Relaxed crystal structures

Na3LiMo4O12 (Im-3m), relaxed in r2SCAN:
{"group": "Im-3m", "cell": {"a": 7.722}, "sites": [["Li", "2a", 0, 0, 0], ["Na", "6b", 0, 0.5, 0.5], ["Mo", "8c", 0.25, 0.25, 0.25], ["O", "24h", 0, 0.2497, 0.2497]]}

Na3SrMo4O12 (Im-3m), relaxed in r2SCAN:
{"group": "Im-3m", "cell": {"a": 7.788}, "sites": [["Sr", "2a", 0, 0, 0], ["Na", "6b", 0, 0.5, 0.5], ["Mo", "8c", 0.25, 0.25, 0.25], ["O", "24h", 0, 0.2485, 0.2485]]}
